Relaxed crystal structures

SrMnO3 (P63/mmc), relaxed in HSE06:
{"group": "P6_3/mmc", "cell": {"a": 5.437, "c": 9.04}, "sites": [["Sr", "2a", 0, 0, 0], ["Sr", "2c", "1/3", "2/3", 0.25], ["Mn", "4f", "1/3", "2/3", 0.6131], ["O", "6g", 0.5, 0, 0], ["O", "6h", 0.8175, 0.635, 0.25]]}

Sr2MnTcO5 (Ima2), relaxed in r2SCAN+U:
{"group": "Ima2", "cell": {"a": 15.888, "b": 5.69, "c": 5.569}, "sites": [["Sr", "8c", 0.1136, 0.0138, 0.499], ["Tc", "4a", 0, 0, 0.0045], ["Mn", "4b", 0.25, 0.9393, 0.9649], ["O", "8c", 0.9902, 0.2522, 0.2527], ["O", "8c", 0.1274, 0.0421, 0.0123], ["O", "4b", 0.25, 0.8884, 0.6055]]}
